Relaxed structures: ReAgF6

In ReAgF6, one Re atom in 4 was replaced by Mn, Fe or Tc. All runs used one cell of 32 atoms, in which the atoms and the lattice relaxed.

ReAgF6 (R-3), spin-polarized, relaxed in r2SCAN:
{"group": "R-3", "cell": {"a": 5.259, "c": 15.144}, "sites": [["Ag", "3a", 0, 0, 0], ["F", "18f", 0.0178, 0.3043, 0.4281], ["Re", "3b", 0, 0, 0.5]]}

Mn substituting for Re in ReAgF6 (R-3), 1 in 4, spin-polarized, relaxed in r2SCAN:
{"group": "R-3", "cell": {"a": 10.401, "c": 15.045}, "sites": [["Ag", "3a", 0, 0, 0], ["Ag", "9e", 0, 0.5, 0], ["F", "18f", 0.0106, 0.1951, 0.9089], ["F", "18f", 0.0113, 0.6994, 0.905], ["F", "18f", 0.0204, 0.8682, 0.4298], ["F", "18f", 0.0317, 0.8554, 0.7624], ["Mn", "3b", 0, 0, 0.5], ["Re", "9d", 0, 0.5, 0.5]]}

Mn substituting for Re in ReAgF6 (R-3), 1 in 4, spin-polarized, relaxed in PBEsol:
{"group": "R-3", "cell": {"a": 10.628, "c": 14.903}, "sites": [["Ag", "3a", 0, 0, 0], ["Ag", "9e", 0, 0.5, 0], ["F", "18f", 0.0155, 0.6496, 0.5737], ["F", "18f", 0.0157, 0.193, 0.9067], ["F", "18f", 0.0307, 0.8474, 0.7603], ["F", "18f", 0.0309, 0.8775, 0.4291], ["Mn", "3b", 0, 0, 0.5], ["Re", "9d", 0, 0.5, 0.5]]}

Fe substituting for Re in ReAgF6 (R-3), 1 in 4, spin-polarized, relaxed in r2SCAN:
{"group": "R-3", "cell": {"a": 10.416, "c": 15.104}, "sites": [["Ag", "3a", 0, 0, 0], ["Ag", "9e", 0, 0.5, 0], ["F", "18f", 0.0093, 0.1952, 0.9066], ["F", "18f", 0.0146, 0.7063, 0.91], ["F", "18f", 0.0312, 0.8538, 0.7627], ["F", "18f", 0.0376, 0.8734, 0.4268], ["Fe", "3b", 0, 0, 0.5], ["Re", "9d", 0, 0.5, 0.5]]}

Fe substituting for Re in ReAgF6 (R-3), 1 in 4, spin-polarized, relaxed in PBEsol:
{"group": "R-3", "cell": {"a": 10.688, "c": 14.843}, "sites": [["Ag", "3a", 0, 0, 0], ["Ag", "9e", 0, 0.5, 0], ["F", "18f", 0.0161, 0.7006, 0.9065], ["F", "18f", 0.0166, 0.194, 0.907], ["F", "18f", 0.034, 0.8494, 0.7589], ["F", "18f", 0.0455, 0.8842, 0.4264], ["Fe", "3b", 0, 0, 0.5], ["Re", "9d", 0, 0.5, 0.5]]}

Tc substituting for Re in ReAgF6 (R-3), 1 in 4, spin-polarized, relaxed in r2SCAN:
{"group": "R-3", "cell": {"a": 10.436, "c": 15.371}, "sites": [["Ag", "3a", 0, 0, 0], ["Ag", "9e", 0, 0.5, 0], ["F", "18f", 0.007, 0.8532, 0.4269], ["F", "18f", 0.0138, 0.6963, 0.9041], ["F", "18f", 0.0139, 0.1936, 0.9083], ["F", "18f", 0.0288, 0.8506, 0.7639], ["Re", "9d", 0, 0.5, 0.5], ["Tc", "3b", 0, 0, 0.5]]}

Tc substituting for Re in ReAgF6 (R-3), 1 in 4, spin-polarized, relaxed in PBEsol:
{"group": "R-3", "cell": {"a": 10.742, "c": 15.126}, "sites": [["Ag", "3a", 0, 0, 0], ["Ag", "9e", 0, 0.5, 0], ["F", "18f", 0.006, 0.6459, 0.5721], ["F", "18f", 0.0137, 0.8619, 0.4268], ["F", "18f", 0.0215, 0.1917, 0.9066], ["F", "18f", 0.0273, 0.84, 0.7611], ["Re", "9d", 0, 0.5, 0.5], ["Tc", "3b", 0, 0, 0.5]]}
